Relaxed surfaces of InPd3 (Pm-3m)

Miller indices refer to the conventional cell with roughly a = 4.0 Å. A slab's termination, or an adsorbate's site, needn't be the most stable one. Unless it was free, the lattice is the bulk crystal's, which may come from another functional.

A (111) slab (4 In and 12 Pd atoms), relaxed in RPBE:
16
Lattice="5.7661 0 0 2.883 4.9936 0 0 0 21.402" pbc="T T F"
In 0 0 7.153
Pd 2.883 0.006 7.239
Pd 1.447 2.494 7.239
Pd 4.319 2.494 7.239
Pd 1.433 0.827 9.54
Pd 4.333 0.827 9.54
Pd 2.883 3.339 9.54
In 5.766 3.329 9.535
In 2.883 1.665 11.867
Pd 5.766 1.654 11.862
Pd 4.316 4.166 11.862
Pd 7.216 4.166 11.862
In 0 0 14.249
Pd 4.33 2.5 14.163
Pd 7.202 2.5 14.163
Pd 5.766 4.987 14.163

A (111) slab with CO added as an adsorbate (1 C, 4 In, 1 O and 12 Pd atoms), relaxed in RPBE with the first 8 atoms held:
18
Lattice="5.7661 0 0 2.883 4.9936 0 0 0 21.402" pbc="T T F"
In 0 0 5.903
Pd 2.883 0.006 5.989
Pd 1.447 2.494 5.989
Pd 4.319 2.494 5.989
Pd 1.433 0.827 8.29
Pd 4.333 0.827 8.29
Pd 2.883 3.339 8.29
In 5.766 3.329 8.285
In 2.896 1.658 10.608
Pd 5.779 1.663 10.638
Pd 4.343 4.152 10.637
Pd 7.217 4.152 10.638
In 2.903 4.984 12.942
Pd 2.904 0.013 13.025
Pd 1.484 2.474 13.019
Pd 4.325 2.475 13.025
C 2.904 1.654 14.378
O 2.902 1.656 15.561
